Crystal record: BiHAt2 (P63/mmc)

BiHAt2 was built from YHAt2 (P63/mmc; itself a constructed crystal) by replacing Y by Lu, then replacing Lu by Bi.

The geometry is from rVV10 (our DFT code, 620 eV cutoff) under symmetry constraints. Single-point runs followed with the hybrid HSE06+D3(BJ) (our DFT code). Values from r2SCAN+D3(BJ) (VASP) follow a separate relaxation.

Computing times, on virtual CPUs of a shared Intel Xeon server
Method | k-points | One run
rVV10 (our DFT code) | 11×11×3 | 1.8 min on 4 CPUs
r2SCAN+D3(BJ) (VASP) | 11×11×3 | not given
MGGAC (VASP) | 11×11×3 | not given
DD-RSH-CAM (our DFT code) | 6×6×2 | 2.6 min on 6 CPUs
HSE06+D3(BJ) (our DFT code) | 10×10×3 | 6.5 min on 16 CPUs
One run is the wall time to compute the 8-atom cell from scratch, at fixed geometry with those k-points, plus any analysis of its bands, orbitals and charges, which differs between methods. One run of DD-RSH-CAM (our DFT code) leaves out the run for its permittivity.

Spin-orbit coupling is left out of the properties listed below, though the crystal holds Bi. Spin-orbit coupling splits the 6p bands of At by 2 eV or more, so the gaps, masses and densities of states of a method without it are rough. The geometry comes from the rVV10 functional, which tends to make lattice constants too large, by up to about 3%.

The crystal is hexagonal (P63/mmc). Its primitive cell in POSCAR format:
BiHAt2
1.0
4.1953 0 0
-2.0976 3.6332 0
0 0 16.0951
H Bi At
2 2 4
Direct
0.3333 0.6667 0.25
0.6667 0.3333 0.75
0 0 0.25
0 0 0.75
0.3333 0.6667 0.6042
0.6667 0.3333 0.3958
0.6667 0.3333 0.1042
0.3333 0.6667 0.8958

At 0 K, rVV10 finds it unstable, with imaginary vibration at the zone centre (down to 261i cm⁻¹).

Property | rVV10 | HSE06+D3(BJ) | r2SCAN+D3(BJ)
Band gap (eV) | 0.78 | 1.22 | 1.12
Formation energy (eV/atom) | −0.118 | n/a | −0.192
Volume per atom (Å³) | 30.67 | n/a | 29.88
Harmonic-mean electron mass (m_e) | n/a | n/a | 0.221
Harmonic-mean hole mass (m_e) | n/a | n/a | 0.25

In rVV10 the gap is indirect; the valence edge is mainly H s and At p; the conduction edge is mainly Bi p and At p. Local-orbital rev-vdW-DF2 in the program CP2K disagrees on the band gap, giving 0.10 eV.